Relaxed crystal structures

Rh3Sn2Ge (P-6), relaxed in r2SCAN:
{"group": "P-6", "cell": {"a": 5.574, "c": 4.105}, "sites": [["Rh", "3j", 0.4708, 0.0092, 0], ["Sn", "1a", 0, 0, 0], ["Sn", "1d", "1/3", "2/3", 0.5], ["Ge", "1f", "2/3", "1/3", 0.5]]}

Rh3Sn2Sb (P-62m), relaxed in r2SCAN:
{"group": "P-62m", "cell": {"a": 5.625, "c": 4.291}, "sites": [["Rh", "3f", 0.451, 0, 0], ["Sb", "1a", 0, 0, 0], ["Sn", "2d", "1/3", "2/3", 0.5]]}

Rh3Sn2Si (P-62m), relaxed in r2SCAN:
{"group": "P-62m", "cell": {"a": 5.442, "c": 4.289}, "sites": [["Rh", "3f", 0.4249, 0, 0], ["Si", "1a", 0, 0, 0], ["Sn", "2d", "1/3", "2/3", 0.5]]}

RhSn (P-62m), relaxed in PBEsol:
{"group": "P-62m", "cell": {"a": 5.573, "c": 4.278}, "sites": [["Rh", "3f", 0.4663, 0, 0], ["Sn", "1a", 0, 0, 0], ["Sn", "2d", "1/3", "2/3", 0.5]]}
